Relaxed structures from a DFT study of interstitial C near the interface of SiO2 on 4H-SiC(1-100)

They can include metastable forms and reference structures, such as a clean host or a free molecule. Learned potentials proposed many of the starting structures, and made any amorphous part.

A periodic cell (C81H4O69Si112), relaxed in r2SCAN:
266
Lattice="12.3112 0 0 0 10.0772 0 -0.1149 0.7693 25.09" pbc="T T T"
Si 7.62 5.169 0.192
Si 4.527 5.279 0.18
C 7.76 7.073 0.207
C 1.483 7.179 0.238
C 4.601 7.191 0.161
H 3.028 10.026 0.176
Si 1.473 5.288 0.311
Si 10.741 5.14 0.352
C 10.74 7.032 0.383
Si 6.09 2.692 1.141
Si 3.022 2.78 1.123
C 9.145 4.539 1.133
C 6.072 4.576 1.056
Si 3.049 7.76 1.132
Si 6.158 7.773 1.056
Si 12.286 2.647 1.159
Si 9.176 2.695 1.229
C 12.291 4.532 1.171
C 3.029 4.674 1.184
Si 9.208 7.758 1.202
Si 12.276 7.757 1.19
C 3.035 9.628 1.2
C 12.225 9.635 1.197
C 6.161 9.656 1.163
C 9.184 9.652 1.183
Si 1.49 0.191 2.042
Si 4.585 0.201 2.024
C 1.52 2.083 2.028
C 4.545 2.099 2.006
Si 7.657 0.188 2.094
Si 10.714 0.184 2.1
C 7.625 2.084 2.073
C 10.733 2.079 2.076
Si 3.033 5.247 2.946
Si 6.101 5.215 2.877
Si 9.167 5.21 2.918
Si 12.266 5.197 2.944
C 3.042 7.135 2.92
C 6.139 7.115 2.855
C 12.273 7.098 2.946
C 9.196 7.106 2.951
Si 1.499 2.701 3.812
Si 4.56 2.705 3.799
Si 7.639 2.703 3.834
Si 10.727 2.7 3.838
C 1.492 4.59 3.827
C 4.575 4.596 3.805
C 7.632 4.591 3.805
C 10.71 4.588 3.82
Si 1.499 7.744 3.824
Si 4.592 7.749 3.784
Si 7.652 7.733 3.815
Si 10.734 7.729 3.839
C 1.487 9.631 3.822
C 4.585 9.637 3.806
C 7.656 9.621 3.851
C 10.722 9.618 3.857
Si 3.035 0.178 4.699
Si 6.112 0.182 4.713
Si 9.189 0.178 4.742
Si 12.266 0.18 4.724
C 3.029 2.073 4.694
C 6.1 2.077 4.696
C 9.185 2.077 4.727
C 12.267 2.077 4.71
Si 1.475 5.221 5.592
Si 4.57 5.222 5.58
Si 7.639 5.222 5.588
Si 10.711 5.222 5.601
C 1.49 7.115 5.603
C 4.583 7.119 5.573
C 7.651 7.113 5.592
C 10.725 7.112 5.612
Si 3.02 2.694 6.463
Si 6.105 2.697 6.466
Si 9.186 2.7 6.504
Si 12.256 2.701 6.483
C 3.013 4.585 6.453
C 6.106 4.586 6.472
C 9.174 4.59 6.5
C 12.243 4.59 6.488
Si 3.038 7.737 6.477
Si 6.118 7.739 6.479
Si 9.188 7.74 6.497
Si 12.259 7.738 6.502
C 3.03 9.624 6.479
C 6.117 9.625 6.486
C 9.191 9.629 6.513
C 12.261 9.625 6.499
C 4.566 2.059 7.321
C 1.476 2.072 7.357
C 7.64 2.083 7.373
C 10.731 2.083 7.402
Si 4.574 10.245 7.361
Si 1.489 10.254 7.377
Si 7.649 10.263 7.388
Si 10.732 10.26 7.403
Si 2.992 5.213 8.217
Si 6.09 5.224 8.24
Si 9.18 5.228 8.281
Si 12.232 5.221 8.268
C 3.036 7.108 8.257
C 6.13 7.112 8.252
C 9.188 7.117 8.275
C 12.248 7.112 8.287
C 4.526 4.561 9.05
Si 1.462 2.688 9.127
Si 4.562 2.671 9.072
C 1.45 4.579 9.134
Si 1.491 7.733 9.149
Si 4.603 7.725 9.147
C 4.58 9.602 9.131
Si 7.629 2.684 9.156
Si 10.731 2.706 9.192
C 7.615 4.587 9.171
C 10.706 4.601 9.208
Si 10.71 7.745 9.195
Si 7.658 7.765 9.162
C 1.482 9.62 9.156
C 7.661 9.636 9.159
C 10.738 9.632 9.184
C 3.023 2.029 9.915
C 6.076 2.037 9.982
C 9.177 2.071 10.03
Si 3.043 10.208 10.014
C -0.036 2.092 10.118
Si 6.108 10.207 10.059
Si -0.039 10.263 10.092
Si 9.2 10.264 10.064
Si 4.442 5.219 10.775
Si 1.429 5.223 10.908
Si 7.747 5.328 10.888
C 1.494 7.113 10.926
C 4.622 7.072 10.9
C 7.717 7.175 10.934
Si 10.727 5.253 11.008
C 10.699 7.148 11.011
Si 3.005 2.67 11.616
Si 6.013 2.619 11.744
C 5.869 4.483 11.694
C 2.963 4.558 11.714
Si 9.198 2.668 11.797
C 9.168 4.544 11.826
Si 3.095 7.683 11.757
Si -0.039 7.76 11.817
C 3.058 9.549 11.793
C 6.134 9.59 11.826
Si -0.033 2.743 11.943
C 12.239 4.64 11.945
Si 9.167 7.844 11.906
C -0.029 9.622 11.888
C 9.214 9.708 11.861
Si 6.177 7.468 12.039
C 6.468 5.399 12.533
C 4.475 2.047 12.604
C 7.585 2.162 12.644
C 1.592 2.035 12.669
C 10.718 2.079 12.733
Si 1.562 10.207 12.695
Si 4.589 10.217 12.673
Si 7.625 10.332 12.706
Si 10.759 10.286 12.809
O 3.28 6.914 13.213
O 9.099 4.84 13.276
O 12.242 7.104 13.322
Si 2.99 5.323 13.421
O 8.908 7.562 13.533
Si 0.078 5.508 13.637
O 6.324 7.683 13.722
H 10.648 2.481 13.753
Si 7.557 4.558 13.815
O 7.367 2.917 13.899
O 2.116 2.522 13.963
Si 3.765 2.771 14.127
H 4.562 9.811 14.092
O 1.572 5.233 14.183
O 1.727 9.702 14.223
O 4.038 4.405 14.271
O 7.718 9.822 14.261
O 10.848 9.794 14.374
Si 7.68 8.196 14.451
O 11.415 5.124 14.86
O 7.134 5.099 15.249
O 4.224 2.118 15.504
O 2.851 7.748 15.738
Si 1.805 8.995 15.669
Si 11.257 9.432 15.905
O 7.749 7.88 16.037
O 0.285 8.509 15.984
Si 11.31 4.72 16.418
O 5.144 6.422 16.415
O 11.019 3.131 16.511
Si 6.214 5.21 16.58
O 11.637 0.671 16.738
O 10.044 8.753 16.692
O 2.327 10.111 16.736
Si 4.06 7.545 16.816
Si 4.219 2.885 16.93
O 5.529 3.807 16.995
O 2.978 3.921 17.075
O 10.025 5.457 17.062
O 4.677 9.054 17.085
O 0.42 4.983 17.204
Si 8.605 8.414 17.336
Si 11.748 2.06 17.481
O 0.978 2.48 17.721
O 7.288 5.424 17.737
Si 3.629 10.173 17.711
Si 1.559 3.988 17.84
O 4.184 1.608 17.939
O 7.821 9.686 18.023
Si 8.828 5.603 18.155
O 3.338 7.109 18.209
O 8.833 7.224 18.452
O 11.086 2.097 18.948
O 9.049 4.399 19.244
O 3.221 9.604 19.177
O 1.875 4.379 19.374
Si 3.379 8.027 19.548
Si 8.059 10.246 19.557
O 9.636 9.841 19.661
O 7.934 1.828 19.827
O 4.856 7.81 20.158
O 11.727 8.164 20.33
Si 8.637 3.267 20.37
O 2.12 7.609 20.45
Si 11.341 2.146 20.548
O 7.054 9.349 20.525
Si 10.722 9.382 20.762
Si 1.25 4.354 20.863
O 0.262 3.083 20.992
O 9.973 2.771 21.145
O 0.418 5.742 21.053
Si 0.644 7.349 21.053
Si 6.143 8.089 21.09
O 11.607 10.711 21.08
O 6.967 6.693 21.246
O 7.827 4.187 21.468
O 2.471 4.156 21.941
O 9.718 8.974 21.952
Si 7.822 5.661 22.176
O 9.265 6.43 22.367
O 0.633 7.902 22.56
O 5.508 8.335 22.553
Si 9.399 7.898 23.078
O 2.936 8.961 23.117
Si 2.751 4.509 23.493
Si 1.404 8.79 23.646
Si 4.473 8.926 23.62
O 7.31 5.48 23.717
O 0.766 10.303 23.693
O 4.955 10.495 23.742
O 4.099 5.421 23.759
O 7.637 0.897 23.861
O 10.484 0.865 23.893
O 1.458 5.416 23.902
O 8.018 8.248 23.909
H 10.68 5.492 24.033
O 10.674 8.129 24.059
Si 11.974 1.032 24.567
Si 6.162 1.118 24.558
Si 9.06 1.203 24.604
O 2.859 3.258 24.566
O 5.953 2.728 24.75
O -0.105 2.652 24.768
O 9.07 2.826 24.817

A periodic cell (C81H4O69Si112, charge +1, net moment 1 μB), relaxed in r2SCAN:
266
Lattice="12.3112 0 0 0 10.0772 0 -0.1149 0.7693 25.09" pbc="T T T"
Si 7.62 5.174 0.195
Si 4.527 5.287 0.181
C 7.758 7.079 0.207
C 1.484 7.188 0.238
C 4.601 7.199 0.158
H 3.03 10.038 0.178
Si 1.475 5.297 0.316
Si 10.742 5.149 0.355
C 10.739 7.041 0.379
Si 6.09 2.701 1.145
Si 3.023 2.79 1.132
C 9.146 4.549 1.14
C 6.071 4.586 1.065
Si 3.05 7.77 1.127
Si 6.158 7.782 1.053
Si 9.177 2.705 1.233
Si 12.287 2.657 1.162
C 12.292 4.542 1.18
C 3.031 4.684 1.192
Si 9.208 7.768 1.199
Si 12.276 7.767 1.185
C 3.037 9.639 1.202
C 12.227 9.645 1.198
C 6.161 9.665 1.165
C 9.185 9.662 1.184
Si 1.49 0.202 2.041
Si 4.587 0.212 2.023
C 1.52 2.094 2.037
C 4.547 2.11 2.016
Si 7.657 0.199 2.092
Si 10.715 0.194 2.098
C 7.626 2.095 2.079
C 10.735 2.089 2.082
Si 6.102 5.227 2.881
Si 9.169 5.221 2.921
Si 12.268 5.209 2.949
C 3.044 7.148 2.922
C 6.14 7.126 2.858
C 12.274 7.11 2.949
Si 3.036 5.26 2.951
C 9.197 7.118 2.954
Si 1.501 2.714 3.816
Si 4.562 2.719 3.804
Si 7.641 2.716 3.837
Si 10.728 2.712 3.842
C 1.496 4.603 3.838
C 4.578 4.61 3.817
C 7.634 4.604 3.815
C 10.711 4.6 3.83
Si 7.654 7.746 3.812
Si 10.735 7.741 3.837
Si 1.501 7.756 3.822
Si 4.593 7.762 3.782
C 1.488 9.643 3.825
C 4.586 9.65 3.81
C 7.657 9.634 3.854
C 10.723 9.63 3.861
Si 3.035 0.192 4.696
Si 6.113 0.197 4.711
Si 9.191 0.192 4.739
Si 12.268 0.193 4.722
C 3.032 2.087 4.704
C 6.102 2.092 4.707
C 9.185 2.09 4.736
C 12.269 2.09 4.717
Si 1.48 5.235 5.599
Si 4.575 5.237 5.588
Si 7.643 5.237 5.594
Si 10.713 5.235 5.606
C 1.492 7.129 5.609
C 4.583 7.134 5.578
C 7.653 7.128 5.597
C 10.726 7.125 5.617
Si 3.022 2.71 6.469
Si 6.108 2.715 6.472
Si 9.189 2.715 6.508
Si 12.259 2.714 6.485
C 3.021 4.601 6.471
C 6.113 4.604 6.492
C 9.176 4.605 6.515
C 12.247 4.603 6.498
Si 3.038 7.753 6.475
Si 6.119 7.756 6.472
Si 9.19 7.754 6.494
Si 12.262 7.752 6.501
C 3.029 9.639 6.482
C 6.117 9.643 6.49
C 9.193 9.643 6.517
C 12.263 9.638 6.504
C 4.57 2.082 7.337
C 1.479 2.086 7.366
C 7.641 2.102 7.389
C 10.733 2.096 7.408
Si 1.488 10.269 7.375
Si 4.571 10.267 7.351
Si 7.653 10.28 7.381
Si 10.735 10.274 7.4
Si 2.998 5.23 8.23
Si 6.103 5.242 8.257
Si 9.186 5.24 8.293
Si 12.238 5.233 8.271
C 3.036 7.124 8.266
C 6.127 7.13 8.254
C 9.19 7.131 8.282
C 12.251 7.125 8.291
Si 1.462 2.703 9.13
Si 4.56 2.697 9.085
C 1.457 4.594 9.147
C 4.541 4.59 9.09
Si 4.597 7.75 9.129
Si 7.656 7.774 9.145
C 4.574 9.626 9.126
Si 7.64 2.71 9.166
Si 10.738 2.716 9.191
C 7.626 4.613 9.219
C 10.713 4.61 9.219
Si 1.489 7.749 9.152
Si 10.715 7.757 9.191
C 1.481 9.634 9.161
C 7.661 9.648 9.159
C 10.74 9.643 9.187
C 3.026 2.049 9.93
C 6.081 2.063 9.999
C 9.18 2.077 10.033
Si 3.036 10.228 10.013
Si 6.104 10.253 10.006
C -0.035 2.103 10.123
Si -0.039 10.274 10.094
Si 9.205 10.272 10.058
Si 4.443 5.259 10.808
Si 1.433 5.236 10.918
Si 7.774 5.358 10.943
C 1.493 7.125 10.934
C 4.635 7.122 10.916
C 7.676 7.199 10.948
Si 10.751 5.258 11.014
C 10.698 7.151 11.007
Si 2.994 2.687 11.629
C 5.813 4.429 11.741
C 2.972 4.582 11.735
Si 5.986 2.553 11.781
Si 9.207 2.665 11.79
Si 3.076 7.703 11.773
Si -0.044 7.766 11.825
C 3.047 9.565 11.796
C 6.114 9.677 11.788
Si -0.037 2.752 11.943
C 9.21 4.545 11.862
Si 6.146 7.8 11.871
Si 9.178 7.838 11.9
C -0.032 9.627 11.892
C 9.217 9.699 11.861
C 12.252 4.648 11.958
C 4.447 2.042 12.643
C 6.68 4.99 12.554
C 1.58 2.047 12.678
C 7.598 2.132 12.672
C 10.716 2.08 12.732
Si 1.549 10.217 12.709
Si 4.548 10.235 12.691
Si 7.646 10.316 12.693
Si 10.763 10.29 12.813
O 3.284 6.93 13.219
O 9.184 4.768 13.328
O 12.227 7.107 13.327
Si 2.988 5.343 13.447
O 6.342 7.521 13.515
O 8.921 7.511 13.514
Si 0.076 5.515 13.657
H 10.647 2.476 13.755
Si 7.707 4.372 13.941
O 2.084 2.543 13.973
O 7.515 2.745 14.012
H 4.597 9.763 14.089
Si 3.726 2.779 14.162
O 1.573 5.257 14.203
O 1.737 9.697 14.227
O 7.619 9.718 14.211
O 4.029 4.406 14.289
Si 7.641 8.089 14.385
O 10.841 9.814 14.374
O 11.419 5.115 14.876
O 7.147 5.035 15.262
O 4.184 2.093 15.518
O 2.829 7.717 15.739
Si 1.79 8.973 15.675
Si 11.224 9.405 15.906
O 7.677 7.809 15.977
O 0.263 8.498 15.965
Si 11.3 4.678 16.427
O 5.13 6.382 16.38
O 11.017 3.083 16.483
Si 6.192 5.167 16.588
O 9.982 8.679 16.599
O 2.315 10.08 16.744
O 11.563 0.611 16.802
Si 4.042 7.502 16.814
Si 4.196 2.844 16.957
O 5.511 3.762 16.983
O 2.962 3.884 17.109
O 9.992 5.394 17.051
O 4.663 9.01 17.075
O 0.399 4.938 17.224
Si 8.554 8.364 17.281
Si 11.722 2.026 17.493
O 0.962 2.428 17.705
O 7.259 5.38 17.746
Si 3.62 10.126 17.721
O 4.18 1.56 17.949
Si 1.534 3.938 17.864
O 7.803 9.648 17.978
Si 8.805 5.56 18.155
O 3.336 7.055 18.206
O 8.8 7.188 18.403
O 11.072 2.125 18.96
O 9.028 4.37 19.25
O 3.213 9.55 19.178
O 1.834 4.323 19.397
Si 8.047 10.21 19.522
Si 3.369 7.972 19.553
O 9.623 9.801 19.626
O 7.923 1.794 19.803
O 4.846 7.755 20.158
O 11.71 8.132 20.328
Si 8.612 3.233 20.376
O 2.103 7.559 20.442
O 7.038 9.313 20.484
Si 11.318 2.128 20.565
Si 10.702 9.354 20.743
Si 1.223 4.326 20.894
O 0.232 3.058 21.042
O 0.396 5.717 21.075
Si 0.627 7.324 21.06
Si 6.134 8.063 21.081
O 11.586 10.682 21.057
O 9.941 2.733 21.159
O 6.962 6.672 21.251
O 7.811 4.164 21.473
O 9.694 8.96 21.937
O 2.459 4.141 21.956
Si 7.816 5.64 22.182
O 9.256 6.415 22.375
O 5.503 8.342 22.539
O 0.631 7.902 22.557
Si 9.388 7.891 23.074
O 2.936 8.966 23.113
Si 2.749 4.508 23.502
Si 1.403 8.795 23.64
Si 4.473 8.932 23.613
O 7.306 5.47 23.726
O 0.764 10.308 23.691
O 4.957 10.5 23.742
O 4.097 5.421 23.766
O 7.637 0.907 23.863
O 10.485 0.874 23.893
O 1.458 5.419 23.912
O 8.009 8.249 23.907
H 10.683 5.491 24.039
O 10.664 8.133 24.052
Si 11.975 1.041 24.566
Si 6.162 1.126 24.557
Si 9.062 1.213 24.602
O 2.859 3.261 24.579
O -0.103 2.661 24.774
O 5.951 2.736 24.756
O 9.071 2.835 24.822

A periodic cell (C81H4O69Si112, charge +1, net moment 1 μB), relaxed in r2SCAN:
266
Lattice="12.3112 0 0 0 10.0772 0 -0.1149 0.7693 25.09" pbc="T T T"
C 4.622 7.191 0.148
Si 7.629 5.16 0.176
Si 4.539 5.276 0.161
C 7.781 7.067 0.19
C 1.502 7.185 0.236
H 3.05 10.031 0.168
Si 10.757 5.135 0.335
Si 1.492 5.294 0.304
C 10.75 7.03 0.355
C 6.086 4.576 1.048
Si 6.108 2.691 1.131
Si 3.039 2.784 1.11
C 9.163 4.541 1.12
Si 3.069 7.765 1.129
Si 6.171 7.777 1.061
Si -0.004 2.653 1.151
Si 9.195 2.695 1.22
C 0.001 4.54 1.167
C 3.047 4.678 1.177
Si 9.224 7.772 1.207
Si 12.296 7.769 1.182
C 3.057 9.632 1.192
C 12.246 9.643 1.187
C 6.182 9.656 1.154
C 9.207 9.656 1.173
Si 1.512 0.198 2.037
Si 4.605 0.206 2.018
C 1.541 2.09 2.024
C 4.563 2.103 1.998
Si 7.676 0.193 2.087
Si 10.738 0.191 2.093
C 7.646 2.087 2.064
C 10.756 2.084 2.067
Si 6.122 5.217 2.87
Si 9.193 5.211 2.909
Si 12.294 5.203 2.941
Si 3.058 5.251 2.939
C 3.068 7.139 2.914
C 6.162 7.117 2.852
C 9.22 7.109 2.943
C 12.296 7.103 2.937
Si 1.526 2.708 3.81
Si 4.582 2.71 3.792
Si 7.664 2.706 3.825
Si 10.755 2.704 3.83
C 1.524 4.598 3.834
C 4.598 4.601 3.801
C 7.657 4.594 3.796
C 10.741 4.592 3.81
Si 1.527 7.75 3.821
Si 7.674 7.738 3.814
Si 10.762 7.736 3.837
Si 4.614 7.754 3.783
C 1.514 9.636 3.816
C 4.609 9.642 3.8
C 7.682 9.624 3.843
C 10.749 9.623 3.85
Si -0.017 0.186 4.72
Si 3.061 0.185 4.697
Si 6.135 0.187 4.706
Si 9.216 0.183 4.732
C -0.015 2.083 4.706
C 3.057 2.081 4.697
C 6.123 2.08 4.687
C 9.213 2.079 4.713
Si 1.518 5.226 5.61
Si 4.599 5.227 5.578
Si 7.671 5.225 5.581
Si 10.751 5.225 5.591
C 1.524 7.121 5.604
C 4.611 7.123 5.57
C 7.68 7.117 5.589
C 10.759 7.115 5.608
Si -0.02 2.707 6.48
Si 3.053 2.705 6.469
Si 6.134 2.702 6.455
Si 9.222 2.704 6.487
C -0.028 4.596 6.493
C 3.064 4.595 6.492
C 6.131 4.59 6.46
C 9.218 4.593 6.476
Si -0.017 7.743 6.501
Si 3.071 7.742 6.481
Si 6.144 7.744 6.473
Si 9.22 7.742 6.49
C -0.016 9.63 6.495
C 3.059 9.63 6.478
C 6.141 9.63 6.479
C 9.225 9.63 6.503
C 4.599 2.075 7.329
C 7.674 2.076 7.346
C 1.511 2.08 7.362
C 10.766 2.087 7.391
Si 1.52 10.262 7.376
Si 4.6 10.257 7.356
Si 7.681 10.259 7.369
Si 10.764 10.265 7.393
Si 6.132 5.222 8.227
C 6.155 7.113 8.246
Si -0.032 5.226 8.277
Si 3.064 5.222 8.28
Si 9.226 5.225 8.255
C -0.022 7.118 8.287
C 3.075 7.116 8.271
C 9.225 7.118 8.269
Si 1.502 2.699 9.135
Si 4.6 2.7 9.081
Si 7.676 2.699 9.11
C 7.669 4.587 9.084
Si 4.633 7.728 9.147
C 4.605 9.611 9.128
C 7.689 9.627 9.145
Si 10.772 2.712 9.178
C 1.503 4.589 9.156
C 4.62 4.589 9.167
C 10.747 4.603 9.202
Si 1.527 7.743 9.156
Si 7.688 7.744 9.152
Si 10.747 7.747 9.184
C 1.516 9.63 9.158
C 10.772 9.635 9.174
C 3.067 2.048 9.931
C 6.121 2.056 9.954
C 9.213 2.069 10
Si 3.071 10.227 10.018
Si 6.139 10.246 10.002
Si 9.228 10.264 10.039
C 0.002 2.1 10.118
Si -0.009 10.272 10.086
Si 7.667 5.234 10.819
Si 1.496 5.238 10.928
C 1.533 7.128 10.937
C 4.675 7.107 10.941
C 7.696 7.125 10.941
Si 4.649 5.218 10.976
Si 10.745 5.257 11.006
C 10.731 7.149 10.996
Si 3.055 2.702 11.632
Si 6.074 2.661 11.697
C 9.146 4.554 11.737
Si 9.23 2.676 11.758
C 6.223 4.54 11.834
C 3.048 4.59 11.759
Si 3.118 7.701 11.786
Si -0.012 7.766 11.819
C 3.084 9.573 11.808
C 6.144 9.649 11.78
C 9.232 9.683 11.831
Si 0.003 2.763 11.941
C -0.034 4.655 11.944
Si 6.188 7.773 11.851
Si 9.196 7.807 11.88
C -0.006 9.632 11.882
C 4.543 2.09 12.613
C 7.624 2.087 12.591
C 1.639 2.059 12.679
C 10.742 2.091 12.707
Si 1.575 10.232 12.7
Si 4.602 10.271 12.672
Si 7.66 10.3 12.67
Si 10.768 10.296 12.777
O 8.744 4.937 13.108
O 3.283 6.938 13.247
O -0.047 7.112 13.324
Si 7.196 4.438 13.455
Si 3 5.345 13.466
O 6.421 7.422 13.491
O 8.999 7.557 13.519
Si 0.083 5.515 13.645
H 10.649 2.476 13.732
O 7.355 2.806 13.824
O 2.176 2.523 13.98
H 4.631 9.82 14.081
Si 3.818 2.803 14.156
O 1.572 5.234 14.212
O 1.705 9.739 14.234
O 7.612 9.7 14.194
O 4.071 4.442 14.317
O 10.804 9.845 14.345
Si 7.685 8.076 14.359
O 11.357 5.131 14.825
C 7.09 4.785 15.33
O 4.294 2.194 15.556
O 8.126 4.286 15.713
Si 1.699 9.03 15.679
O 2.733 7.775 15.758
Si 11.156 9.46 15.88
O 7.665 7.767 15.957
O 0.181 8.542 15.961
Si 11.211 4.744 16.395
O 10.91 3.157 16.495
O 4.997 6.477 16.471
O 9.917 8.74 16.577
O 11.485 0.68 16.759
Si 5.985 5.254 16.811
O 2.185 10.13 16.779
Si 3.904 7.597 16.867
Si 4.079 2.903 17.001
O 2.818 3.916 17.009
O 9.969 5.52 17.078
O 4.532 9.095 17.138
O 0.315 5.005 17.191
O 5.33 3.871 17.308
Si 8.509 8.389 17.266
Si 11.617 2.083 17.477
O 0.849 2.491 17.723
Si 1.431 3.999 17.83
Si 3.468 10.192 17.776
O 7.154 5.534 17.85
O 3.992 1.631 17.997
O 7.749 9.674 17.955
Si 8.749 5.624 18.158
O 3.193 7.134 18.248
O 8.77 7.253 18.422
O 10.967 2.132 18.947
O 8.969 4.388 19.206
O 3.088 9.61 19.241
O 1.785 4.386 19.358
Si 8.008 10.229 19.497
Si 3.291 8.034 19.599
O 9.58 9.808 19.614
O 7.889 1.811 19.783
O 4.795 7.814 20.142
Si 8.572 3.255 20.343
O 11.677 8.153 20.353
Si 11.266 2.157 20.542
O 2.073 7.583 20.529
O 7.004 9.335 20.466
Si 10.662 9.38 20.733
Si 1.19 4.349 20.864
O 0.199 3.078 20.989
O 11.537 10.714 21.045
O 9.899 2.778 21.148
O 0.353 5.731 21.086
Si 0.581 7.336 21.095
Si 6.102 8.084 21.053
O 6.929 6.688 21.216
O 7.766 4.184 21.44
O 2.43 4.151 21.926
O 9.661 8.989 21.938
Si 7.782 5.655 22.148
O 9.228 6.431 22.34
O 5.502 8.341 22.528
O 0.582 7.905 22.598
Si 9.363 7.895 23.048
O 2.94 8.95 23.105
Si 2.747 4.509 23.473
Si 1.41 8.794 23.642
Si 4.479 8.928 23.606
O 4.099 5.419 23.741
O 7.297 5.482 23.701
O 0.786 10.313 23.685
O 4.967 10.495 23.736
O 7.654 0.897 23.852
O 10.505 0.871 23.884
O 1.465 5.427 23.895
O 7.998 8.251 23.909
H 10.703 5.495 24.013
O 10.624 8.142 24.052
Si 6.178 1.118 24.546
Si 11.994 1.044 24.556
Si 9.079 1.208 24.589
O 2.864 3.264 24.554
O 5.97 2.727 24.741
O -0.085 2.663 24.76
O 9.088 2.829 24.807
